Relaxed structures from a DFT study of randomly placed N vacancies in HfN (Fm-3m); 2.9 per 100 lattice sites, or 6% of the N sites

They can include metastable forms, forms that only their symmetry keeps from distorting, and reference structures, such as a clean host or a free molecule. Many lattices were held, and may come from another functional. Learned potentials proposed many of the starting structures, and made any amorphous part.

A periodic cell (104 Hf and 98 N atoms), relaxed in PBEsol with the lattice free:
202
Lattice="6.7358 -8.9844 6.7323 -11.223 -6.7299 0.0078 4.5009 -6.7365 -11.2285" pbc="T T T"
N -4.474 -15.713 -8.986
N -2.24 -13.478 -8.981
Hf -0.005 -13.451 -8.963
Hf -4.47 -13.444 -8.968
N -4.484 -11.216 -8.979
Hf -2.242 -11.219 -9.018
N 0.014 -11.216 -8.985
Hf 2.251 -11.223 -8.985
N -2.23 -8.968 -8.973
Hf -0.003 -8.986 -8.974
N 2.254 -8.984 -8.977
Hf 4.502 -8.989 -8.978
Hf 2.262 -6.739 -8.98
N 4.513 -6.739 -8.972
N 0.004 -17.967 -6.759
N 2.27 -15.708 -6.751
N 6.745 -11.218 -6.754
Hf 2.251 -4.492 -6.757
Hf -2.22 -17.953 -6.721
Hf -4.47 -15.704 -6.732
N -2.237 -15.72 -6.736
Hf 0.023 -15.718 -6.74
N -4.486 -13.478 -6.728
Hf -2.219 -13.509 -6.732
N 0.022 -13.48 -6.741
Hf 2.235 -13.487 -6.722
N 4.492 -13.48 -6.727
Hf 6.748 -13.468 -6.744
N -6.726 -11.22 -6.734
Hf -4.52 -11.229 -6.747
Hf 0.041 -11.238 -6.739
N 2.257 -11.224 -6.736
Hf 4.501 -11.231 -6.743
N -4.485 -8.974 -6.734
N 0.02 -8.971 -6.737
Hf 2.244 -8.968 -6.74
N 4.492 -8.98 -6.732
Hf -2.227 -8.935 -6.742
Hf 0.017 -6.727 -6.721
N 2.252 -6.741 -6.745
Hf 4.492 -6.731 -6.732
Hf 0.013 -22.443 -4.484
N 0.005 -20.218 -4.494
Hf 2.262 -20.235 -4.479
N -2.246 -17.968 -4.482
Hf -0.025 -17.989 -4.484
Hf 4.539 -17.969 -4.478
N 6.758 -17.959 -4.494
N -4.481 -15.72 -4.48
Hf -2.263 -15.7 -4.491
Hf 2.286 -15.686 -4.489
N 4.516 -15.709 -4.49
Hf 6.743 -15.718 -4.487
N 8.981 -15.721 -4.497
Hf -4.474 -13.462 -4.486
N -2.25 -13.47 -4.484
N 2.264 -13.459 -4.496
Hf 4.494 -13.484 -4.483
N 6.75 -13.478 -4.493
Hf 9 -13.471 -4.497
Hf -0.004 -13.426 -4.494
Hf -6.697 -11.228 -4.47
N -4.484 -11.215 -4.486
Hf -2.229 -11.237 -4.457
N 0.011 -11.211 -4.478
Hf 2.244 -11.231 -4.485
N 4.507 -11.229 -4.486
Hf 6.756 -11.233 -4.498
N -6.713 -8.963 -4.497
Hf -4.483 -8.979 -4.486
N -2.248 -8.972 -4.485
Hf -0.007 -8.98 -4.496
N 2.255 -8.988 -4.492
Hf 4.499 -8.965 -4.487
N -0.012 -6.753 -4.49
Hf 2.247 -6.768 -4.482
N -4.471 -6.747 -4.484
Hf -2.242 -6.731 -4.495
N 4.513 -6.74 -4.5
Hf -0.031 -4.491 -4.486
Hf 0.025 -20.197 -2.254
Hf -2.221 -17.95 -2.25
Hf 4.476 -15.723 -2.251
N -4.466 -13.47 -2.257
Hf -2.221 -13.479 -2.258
Hf 2.24 -13.486 -2.295
N 4.496 -13.472 -2.255
N 8.991 -13.471 -2.253
N 2.258 -11.215 -2.251
Hf -6.742 -8.998 -2.253
N 4.49 -8.991 -2.263
Hf -4.491 -6.729 -2.254
Hf 0.017 -6.721 -2.263
Hf 4.48 -6.729 -2.292
Hf 0.021 -2.262 -2.264
N 0.005 -17.967 -2.227
Hf 2.254 -17.961 -2.216
Hf -4.495 -15.701 -2.226
N -2.246 -15.714 -2.235
Hf 0.031 -15.708 -2.223
N 2.268 -15.723 -2.238
N 6.734 -15.723 -2.233
N -0.001 -13.469 -2.245
Hf 6.74 -13.471 -2.244
N -6.725 -11.216 -2.243
Hf -4.503 -11.239 -2.231
N -2.24 -11.225 -2.241
Hf 0.022 -11.247 -2.243
Hf 4.49 -11.226 -2.231
N 6.742 -11.22 -2.243
N -8.971 -8.969 -2.232
N -4.491 -8.983 -2.246
Hf -2.239 -8.974 -2.247
N 0.014 -8.985 -2.246
Hf 2.259 -8.968 -2.231
N -6.737 -6.733 -2.241
N -2.238 -6.731 -2.247
N 2.237 -6.745 -2.247
Hf -2.24 -4.491 -2.246
N -0.001 -4.492 -2.235
Hf 2.259 -4.502 -2.204
N -2.24 -17.953 -0.007
Hf 0.005 -17.961 -0.008
Hf 2.242 -15.754 -0.007
N -4.467 -15.725 0.005
Hf -2.236 -15.719 -0.003
N -0.008 -15.728 -0.001
N 4.504 -15.715 -0.004
Hf -4.466 -13.46 -0.002
N -2.238 -13.473 -0.002
Hf -0.009 -13.468 -0.002
Hf 4.544 -13.474 -0.006
N 6.742 -13.472 -0.011
Hf -6.729 -11.2 -0.01
N -4.472 -11.211 0.011
Hf -2.24 -11.225 -0.005
N -0.012 -11.211 -0.002
Hf 2.247 -11.191 -0.001
N 4.502 -11.228 -0.003
Hf 6.745 -11.231 0.011
Hf -8.979 -8.991 -0.01
N -6.733 -8.974 0.006
Hf -4.49 -8.992 -0.006
N -2.239 -8.975 0.01
Hf 0.009 -8.988 0.001
N 2.243 -8.985 0.001
Hf 4.495 -9.022 -0.004
N -8.978 -6.74 0.01
Hf -6.73 -6.717 0.015
N -4.476 -6.742 0.006
Hf -2.244 -6.731 0.003
N -0.007 -6.74 -0.006
Hf 2.21 -6.731 -0.008
N -6.73 -4.495 -0.008
Hf -4.498 -4.485 0.018
N -2.243 -4.493 -0.002
Hf 0.011 -4.489 -0.005
N 2.244 -4.481 0.01
Hf -2.242 -2.25 0.009
N -0.006 -2.237 -0.003
Hf -4.499 -15.711 2.234
N -2.241 -15.709 2.236
Hf 0.02 -15.71 2.244
Hf -4.5 -11.24 2.249
N -2.242 -11.227 2.249
Hf 0.018 -11.239 2.245
Hf 4.496 -11.231 2.228
N 6.725 -11.209 2.242
N 0.007 -8.982 2.249
Hf 2.255 -8.978 2.23
N 0.007 -4.489 2.24
Hf 2.257 -4.514 2.24
Hf -2.237 -17.932 2.261
N -4.473 -13.48 2.262
Hf -2.238 -13.461 2.256
N -0.007 -13.478 2.261
Hf 2.244 -13.473 2.269
N 4.495 -13.475 2.252
N -6.735 -11.204 2.262
N 2.261 -11.21 2.256
Hf -6.728 -8.976 2.265
N -4.489 -8.974 2.254
Hf -2.248 -8.986 2.259
N 4.486 -8.991 2.257
N 2.244 -6.752 2.252
N -2.245 -6.738 2.259
Hf 0.015 -6.726 2.25
Hf 4.489 -6.733 2.267
N -4.48 -15.716 4.484
Hf -2.243 -15.717 4.487
Hf -4.48 -13.452 4.499
N -2.243 -13.481 4.494
N 2.244 -13.473 4.497
Hf -0.004 -13.45 4.489
Hf -2.25 -11.214 4.486
N 0.004 -11.217 4.483
Hf 2.236 -11.232 4.484
N 4.497 -11.232 4.485
Hf -0.012 -8.991 4.5
N 2.246 -8.982 4.482
Hf 4.502 -8.985 4.486
N 4.496 -6.735 4.492

A periodic cell (104 Hf and 98 N atoms), relaxed in PBEsol with the lattice free:
202
Lattice="-11.2157 0.0019 -6.7225 -4.5005 8.9822 8.9844 4.4984 8.9829 -8.9861" pbc="T T T"
N -6.717 8.979 -13.465
Hf -4.512 8.989 -13.477
N -6.719 6.75 -11.229
Hf -4.457 6.729 -11.231
N -8.952 8.972 -11.2
Hf -6.725 8.984 -11.224
N -4.492 8.986 -11.209
Hf -2.23 8.989 -11.199
N 0.023 8.981 -11.212
Hf -8.971 11.238 -11.183
N -6.712 11.231 -11.221
Hf -4.477 11.228 -11.222
Hf -9.004 4.496 -8.971
Hf -2.244 6.739 -8.983
N -8.974 6.752 -8.969
Hf -6.722 6.774 -8.969
N -4.474 6.752 -8.986
Hf -8.962 8.984 -8.964
N -6.727 8.975 -8.984
Hf -4.497 8.984 -8.972
N -2.242 8.983 -8.978
Hf 0.022 8.997 -8.972
N 2.268 8.974 -8.996
N -8.978 11.22 -8.978
Hf -6.725 11.239 -9.016
N -4.46 11.222 -8.983
Hf -2.231 11.228 -8.98
Hf -8.955 13.426 -8.956
N -6.723 13.486 -8.992
Hf -6.741 13.516 -6.764
N -11.201 2.243 -6.731
Hf -8.959 2.243 -6.727
N -6.734 2.24 -6.729
N -8.984 4.492 -6.726
Hf -6.719 4.484 -6.691
N -4.463 4.496 -6.728
Hf -2.244 4.488 -6.731
Hf -8.957 6.736 -6.732
N -6.727 6.741 -6.718
Hf -4.5 6.735 -6.739
N -2.243 6.734 -6.73
N 2.253 6.731 -6.735
Hf 0.012 6.75 -6.727
Hf -6.733 8.945 -6.728
Hf -11.209 8.988 -6.722
N -8.985 8.978 -6.733
N -4.468 8.976 -6.736
Hf -2.233 8.987 -6.726
N -0.005 8.973 -6.738
Hf 2.244 8.958 -6.737
N -11.211 11.23 -6.727
Hf -8.981 11.248 -6.711
Hf -4.491 11.247 -6.715
N -2.245 11.229 -6.734
Hf -0.003 11.225 -6.734
Hf -11.192 13.481 -6.736
N -8.985 13.48 -6.73
N -4.47 13.487 -6.74
Hf -2.246 13.477 -6.734
Hf -8.946 15.711 -6.67
N -6.73 15.728 -6.738
N -8.975 2.247 -4.481
Hf -11.178 2.25 -4.487
Hf -6.72 2.288 -4.487
N -4.48 2.251 -4.478
N -11.212 4.497 -4.465
Hf -8.978 4.48 -4.496
N -6.737 4.498 -4.478
Hf -4.491 4.476 -4.498
N -2.232 4.492 -4.486
Hf 0.026 4.495 -4.49
Hf -11.223 6.722 -4.477
N -8.975 6.744 -4.484
Hf -6.724 6.747 -4.487
N -4.482 6.741 -4.488
Hf -2.238 6.74 -4.485
N -0.001 6.743 -4.489
Hf 2.241 6.734 -4.484
N -11.212 8.974 -4.469
Hf -8.956 9.002 -4.497
N -6.733 8.964 -4.466
Hf -4.506 9.007 -4.497
N -2.244 8.982 -4.489
Hf 0.025 8.991 -4.504
Hf -11.207 11.234 -4.469
N -8.992 11.22 -4.467
Hf -6.732 11.181 -4.451
N -4.466 11.221 -4.476
Hf -2.251 11.229 -4.487
N -0.021 11.232 -4.479
N -11.206 13.485 -4.479
Hf -8.977 13.463 -4.495
Hf -4.498 13.46 -4.496
N -2.244 13.478 -4.488
Hf 0.038 13.475 -4.493
Hf -11.209 15.728 -4.485
N -8.989 15.72 -4.472
Hf -6.733 15.73 -4.484
N -4.466 15.718 -4.489
Hf 0.009 6.731 -2.251
Hf -4.509 11.239 -2.261
Hf 0.016 11.244 -2.254
Hf -11.221 13.472 -2.261
Hf -4.52 15.723 -2.27
Hf -4.498 2.235 -2.239
N -2.243 2.249 -2.245
Hf 0.012 2.238 -2.235
N -6.74 2.252 -2.231
N -13.461 4.495 -2.228
Hf -11.245 4.493 -2.231
N -8.979 4.489 -2.231
Hf -6.714 4.48 -2.233
N -4.479 4.489 -2.244
Hf -2.255 4.497 -2.232
N -0.004 4.485 -2.246
N -11.212 6.742 -2.248
Hf -8.983 6.73 -2.236
N -6.741 6.733 -2.237
Hf -4.49 6.739 -2.236
N -2.237 6.742 -2.24
Hf -11.236 8.987 -2.225
N -8.981 8.987 -2.237
Hf -6.724 8.987 -2.24
N -4.486 8.989 -2.244
Hf -2.253 8.983 -2.246
N -0.001 8.989 -2.249
N -11.218 11.218 -2.235
Hf -8.97 11.248 -2.248
N -6.738 11.214 -2.219
N -2.243 11.227 -2.239
N -13.463 13.475 -2.236
N -8.984 13.475 -2.239
Hf -6.737 13.479 -2.211
N -4.477 13.478 -2.233
Hf -2.25 13.473 -2.249
N -0.007 13.47 -2.25
N -6.73 15.726 -2.229
N -2.249 15.715 -2.248
Hf -0.017 15.718 -2.247
N -4.511 2.249 -0.008
Hf -2.258 2.241 -0.021
Hf -9.008 4.482 0.03
N -6.74 4.492 0.002
Hf -4.467 4.479 0.018
N -2.232 4.5 -0.01
Hf -0.006 4.483 0.006
Hf -11.186 6.732 0.01
N -8.973 6.738 0.017
Hf -6.731 6.736 0.011
N -4.505 6.734 0.011
Hf -2.26 6.73 -0.002
N -0.002 6.736 0
Hf -13.467 9.02 0.022
N -11.219 8.987 0.008
Hf -8.991 8.991 0.023
N -6.735 8.978 0.003
Hf -4.478 8.988 0.007
N -2.235 8.978 -0.001
N -13.469 11.225 0.01
Hf -11.221 11.185 0.016
N -8.973 11.221 0.004
Hf -6.737 11.23 0.011
N -4.491 11.226 -0.007
Hf -2.26 11.23 0.003
Hf -8.952 13.476 0.01
N -6.741 13.478 0.005
Hf -4.49 13.468 -0.004
N -2.236 13.484 0.003
N -4.494 15.721 0
Hf -2.247 15.732 -0.003
N -0.004 15.723 0.004
Hf -2.253 4.522 2.234
N -2.237 6.742 2.245
Hf -11.233 8.982 2.21
N -8.97 8.982 2.247
Hf -2.261 8.997 2.247
N -6.744 11.228 2.247
N -2.232 11.226 2.245
N -4.504 13.485 2.246
N -4.513 4.496 2.259
Hf -9.022 6.724 2.279
N -6.746 6.743 2.251
Hf -4.475 6.725 2.256
Hf -15.708 8.984 2.26
N -13.482 8.991 2.258
Hf -6.74 8.983 2.258
N -4.507 8.98 2.253
Hf -9.004 11.236 2.261
Hf -4.48 11.231 2.256
Hf -2.258 13.462 2.257
Hf -6.741 6.74 4.497
N -4.506 6.732 4.484
Hf -2.248 6.727 4.457
Hf -8.962 8.988 4.493
N -6.733 8.981 4.505
Hf -4.474 8.97 4.498
N -2.25 8.993 4.486
Hf -6.754 11.223 4.487
N -4.5 11.225 4.502
Hf -2.25 11.233 4.49
Hf -6.749 8.978 6.746
N -4.513 8.988 6.739

A periodic cell (104 Hf and 98 N atoms), relaxed in PBEsol with the lattice free:
202
Lattice="-0.0012 -8.9748 8.9753 -4.4935 8.9911 8.992 -13.4603 -2.2436 -2.242" pbc="T T T"
Hf -6.733 -2.252 0.008
N -13.463 -2.236 0.005
Hf -11.211 -2.245 0.002
N -8.973 -2.24 -0.002
N -11.219 -0.001 0.005
N -6.73 -0.004 0.009
N -2.238 0 0.012
N -13.46 -4.47 2.24
N -8.979 -4.495 2.246
Hf -6.718 -4.473 2.25
N -11.215 -2.24 2.247
Hf -8.958 -2.248 2.243
N -6.733 -2.234 2.24
Hf -4.487 -2.248 2.229
N -2.241 -2.242 2.236
N -13.464 -0.001 2.248
N -8.98 0.004 2.245
N -4.486 0.009 2.226
Hf -11.228 -4.494 2.257
Hf -13.478 -2.245 2.26
Hf -0.015 -2.24 2.264
Hf -11.223 0.01 2.253
Hf -6.711 0.008 2.27
Hf -2.27 0.005 2.278
N -6.737 2.229 2.252
Hf -13.472 2.253 2.264
Hf -11.193 -6.728 4.49
N -8.967 -6.734 4.492
Hf -6.718 -6.723 4.495
Hf -13.47 -4.454 4.492
N -11.209 -4.472 4.49
Hf -8.973 -4.487 4.5
N -6.743 -4.498 4.479
Hf -4.483 -4.53 4.491
N -2.242 -4.49 4.484
Hf -6.754 -2.255 4.497
Hf -2.208 -2.252 4.506
N -13.465 -2.23 4.504
Hf -11.224 -2.245 4.493
N -8.974 -2.233 4.492
Hf -13.478 0.02 4.498
N -11.218 0 4.5
Hf -8.964 0.003 4.489
N -6.743 0.001 4.497
Hf -4.491 0.008 4.489
N -2.24 0.004 4.494
Hf -15.716 2.243 4.491
Hf -11.229 2.246 4.497
N -13.469 2.258 4.496
N -8.976 2.251 4.495
Hf -6.753 2.258 4.489
Hf -2.224 2.263 4.494
Hf -13.467 4.492 4.501
N -11.213 4.497 4.505
N -6.743 4.493 4.51
N -13.469 -8.979 6.739
Hf -11.225 -8.963 6.728
N -8.97 -8.969 6.732
N -11.207 -6.732 6.742
Hf -8.981 -6.715 6.744
N -6.735 -6.74 6.73
Hf -4.478 -6.725 6.726
N -13.472 -4.468 6.749
Hf -11.223 -4.494 6.729
N -8.981 -4.481 6.732
Hf -6.713 -4.48 6.687
N -4.483 -4.502 6.75
Hf -2.297 -4.481 6.722
Hf -13.462 -2.244 6.741
N -11.213 -2.242 6.735
Hf -8.958 -2.247 6.749
N -6.736 -2.225 6.73
N -2.256 -2.233 6.746
Hf -15.704 0.013 6.736
Hf -11.235 0.012 6.744
N -8.98 0.007 6.745
Hf -6.709 0 6.717
Hf -2.266 -0.001 6.711
Hf -8.97 2.249 6.734
N -2.251 2.243 6.75
N -15.716 2.256 6.746
Hf -13.461 2.253 6.733
N -11.21 2.258 6.746
N -6.745 2.252 6.748
Hf -15.699 4.5 6.748
N -13.471 4.498 6.743
Hf -11.238 4.503 6.749
N -8.977 4.495 6.745
Hf -6.719 4.494 6.726
N -11.217 6.747 6.747
Hf -13.456 -6.727 6.764
N -2.247 -6.722 6.751
Hf -4.496 -2.256 6.779
N -13.471 0.001 6.75
N -4.483 0.007 6.76
Hf -4.495 2.263 6.765
N -4.484 4.516 6.755
N -6.736 6.73 6.765
N -15.715 6.751 6.753
Hf -6.736 -2.205 8.938
Hf -13.469 -8.96 8.975
Hf -8.974 -8.961 8.974
Hf -4.486 -8.967 8.978
Hf -0.004 -8.957 8.962
Hf -6.729 -6.76 8.98
N -13.473 -6.723 8.991
Hf -11.214 -6.724 8.973
N -8.98 -6.732 8.982
N -4.477 -6.74 8.972
Hf -2.246 -6.718 8.975
Hf -13.458 -4.488 8.976
N -11.212 -4.479 8.981
Hf -8.99 -4.475 8.987
Hf -4.472 -4.472 8.995
N -2.259 -4.483 8.984
Hf -15.724 -2.228 8.995
N -13.466 -2.235 8.984
Hf -11.21 -2.234 8.985
N -8.99 -2.232 8.977
N -4.475 -2.224 8.972
Hf -2.251 -2.242 8.968
N -15.719 0.016 8.991
Hf -13.469 0.013 8.995
N -11.213 0.018 8.982
Hf -8.953 -0.015 9.003
N -6.738 0.023 8.963
Hf -4.513 -0.008 8.996
N -2.255 0.008 8.974
N -8.988 2.25 8.989
Hf -6.733 2.247 8.985
N -4.481 2.248 8.994
Hf -15.701 2.258 9.005
N -13.463 2.253 8.984
Hf -11.231 2.258 8.989
N -15.716 4.503 8.996
Hf -13.46 4.501 8.992
N -11.213 4.5 8.997
Hf -8.976 4.51 9.001
N -6.739 4.495 8.989
Hf -4.5 4.498 8.98
Hf -6.738 6.745 8.991
N -8.986 6.754 8.986
N -4.483 6.753 8.993
N -15.708 -6.715 11.227
N -11.213 -6.723 11.221
Hf -8.95 -6.71 11.22
Hf -4.504 -6.702 11.189
N -2.243 -6.725 11.21
Hf -15.722 -4.489 11.231
N -13.465 -4.472 11.225
Hf -11.207 -4.476 11.23
N -8.984 -4.487 11.232
N -4.479 -4.472 11.226
Hf -2.275 -4.487 11.235
N -15.72 -2.232 11.237
Hf -13.47 -2.223 11.236
N -11.211 -2.238 11.232
Hf -8.974 -2.237 11.232
Hf -4.498 -2.241 11.229
N -2.258 -2.235 11.221
Hf -15.723 0.023 11.243
N -13.464 0.013 11.233
Hf -11.201 -0.001 11.227
N -8.989 0.02 11.219
Hf -6.738 0.046 11.209
N -4.48 0.015 11.224
Hf -8.96 2.244 11.247
N -15.707 2.263 11.234
Hf -13.478 2.252 11.237
N -11.22 2.259 11.236
N -6.731 2.279 11.217
N -8.981 4.481 11.226
N -4.492 4.502 11.229
Hf -6.72 -4.532 11.263
Hf -4.512 2.239 11.261
Hf -6.748 4.51 11.259
N -15.718 -4.469 13.481
Hf -8.957 -4.465 13.452
Hf -4.505 -4.425 13.46
Hf -6.738 -2.266 13.513
Hf -15.722 -2.215 13.48
N -13.456 -2.24 13.476
Hf -11.204 -2.233 13.471
N -8.995 -2.243 13.482
N -4.48 -2.233 13.477
N -15.709 0.015 13.483
Hf -13.487 0.014 13.479
N -11.22 0.017 13.474
Hf -8.983 -0.001 13.462
Hf -4.482 0.015 13.473
N -8.989 2.26 13.486
Hf -6.733 2.307 13.494
N -4.488 2.254 13.471
Hf -4.497 4.501 13.455
Hf -13.471 -2.228 15.719
Hf -8.964 -2.224 15.696
Hf -4.511 -2.231 15.698
Hf -11.212 0.014 15.717
N -8.988 0.018 15.726
Hf -6.742 0.03 15.749
N -4.49 0.003 15.727
Hf -4.498 2.217 15.709
